Relaxed structures: SiH on MoTeS

In the stack, the two sheets are strained by up to about 3% to share a cell.

The stack (H6Mo4S4Si6Te4), relaxed in r2SCAN+rVV10:
24
Lattice="6.6934 0 0 -3.3467 5.7967 0 0 0 23.7145" pbc="T T F"
Te 0 1.932 6.998
Te 3.347 1.932 6.998
Te -1.673 4.831 6.998
Te 1.673 4.831 6.998
Mo 0 0 8.89
Mo 3.346 0 8.89
Mo -1.673 2.898 8.89
Mo 1.674 2.899 8.89
S 0.003 1.932 10.358
S 3.347 1.932 10.364
S -1.674 4.829 10.362
S 1.671 4.832 10.36
H 2.542 0.171 13.005
H -0.807 2.103 13.007
H 2.542 4.034 13.006
Si 2.541 0.17 14.498
Si -0.807 2.102 14.499
Si 2.542 4.033 14.498
Si 0.31 0.17 15.221
Si 3.657 2.102 15.222
Si 0.31 4.034 15.221
H 0.31 0.17 16.714
H 3.657 2.102 16.715
H 0.31 4.035 16.714
